Relaxed point defects in Hg2SeS (P-4m2)

Each is one defect in a periodic cell, named by the atoms that it adds and removes. Nearby atoms may have rearranged, and its site needn't be the most stable one. Unless it was free, the lattice is the bulk crystal's, which may come from another functional.

One Hg vacancy (Hg23S12Se12), relaxed in r2SCAN+rVV10:
47
Lattice="-4.2546 -8.5091 -6.0238 8.5091 -4.2546 -6.0238 -8.5091 8.5091 24.0953" pbc="T T T"
S 3.148 -10.691 -8.919
Hg 2.246 -8.902 -7.37
Se -0.112 -8.559 -6.325
Se 4.218 -8.239 -5.694
Hg 0.615 -6.389 -5.083
Hg 4.242 -6.243 -3.503
S 1.908 -6.381 -2.945
S -3.287 -6.312 -2.91
Hg -2.554 -4.029 -1.652
Hg 1.807 -3.953 -1.73
Se -0.182 -8.369 -0.188
Se -0.232 -4.355 -0.163
Se 4.145 -4.063 -0.238
Hg -0.166 -2.043 1.026
Hg -4.033 -6.376 1.226
Hg 4.222 -1.967 1.576
Hg 0.079 -6.41 1.682
S 1.978 -2.041 2.783
S -2.071 -6.342 3.031
S -1.939 -1.981 3.073
Hg 1.798 0.033 4.284
Hg -1.985 -4.182 4.436
Hg -6.485 -4.553 4.469
Hg -1.936 0.104 4.798
Se -4.267 -4.309 5.881
Se 0.1 -3.918 6.07
Se 0.123 -0.267 6.349
Hg -4.496 -2.029 7.15
Hg -0.002 -2.229 8.589
S -2.369 -2.151 8.899
S -2.117 2.054 8.858
S -6.304 -2.063 8.984
Hg -2.548 0.021 10.329
Hg -6.224 0.264 10.364
Se -0.091 0.033 11.765
Se -4.293 -3.917 12.084
Se -4.372 -0.272 12.129
Hg -8.397 -2.1 12.44
Hg -4.546 2.112 13.115
Hg -0.041 1.988 13.565
S -2.265 2.157 14.812
S -6.187 2.007 15.183
Hg -11.149 -0.202 16.225
Hg -1.952 4.138 16.352
Hg -6.232 4.273 16.466
Se -4.137 3.972 18.108
S -6.291 6.42 20.761

One Se vacancy (Hg24S12Se11), relaxed in r2SCAN+rVV10:
47
Lattice="-4.2546 -8.5091 -6.0238 8.5091 -4.2546 -6.0238 -8.5091 8.5091 24.0953" pbc="T T T"
S 1.995 -10.677 -9.062
Hg 1.811 -8.512 -7.636
Se 4.066 -8.558 -6.098
Se -0.381 -8.531 -6.119
Hg -0.021 -6.387 -4.598
Hg 4.187 -6.36 -4.608
S 2.097 -6.369 -3.111
S -2.127 -6.357 -3.038
Hg 2.132 -4.178 -1.749
Hg -2.262 -4.166 -1.579
Se -0.022 -4.29 -0.093
Se -0.008 -8.509 -0.047
Se 4.193 -4.314 -0.044
Hg 4.332 -2.144 1.46
Hg -4.172 -6.37 1.59
Hg 0.174 -6.413 1.572
Hg 0.018 -2.556 1.839
S -2.043 -6.328 2.972
S -2.177 -2.107 2.951
S 2.171 -2.094 2.994
Hg -6.35 -4.195 4.425
Hg -2.147 -4.21 4.487
Hg -2.115 -0.014 4.496
Hg 2.05 0.048 4.461
Se -4.265 -4.267 6.037
Se -0.02 -0.052 6.083
Hg -0.075 -2.238 7.691
Hg -4.228 -2.132 7.669
S -2.126 2.161 8.992
S -6.327 -2.191 9.12
S -2.146 -2.216 9.129
Hg -1.896 -0.01 10.331
Hg -6.288 -0.018 10.435
Se -8.456 0.001 12.002
Se -4.113 -0.005 11.98
Hg -8.731 -2.219 13.476
Hg -4.164 2.126 13.599
Hg -0.052 2.063 13.689
Hg -4.361 -1.702 13.939
S -6.35 2.103 15.023
S -2.119 2.221 15.128
Hg -6.127 4.27 16.377
Hg -1.355 4.26 16.938
Hg -11.431 0.019 16.986
Se -3.909 4.252 17.923
Se -8.318 4.296 17.991
S -6.401 6.503 21.092
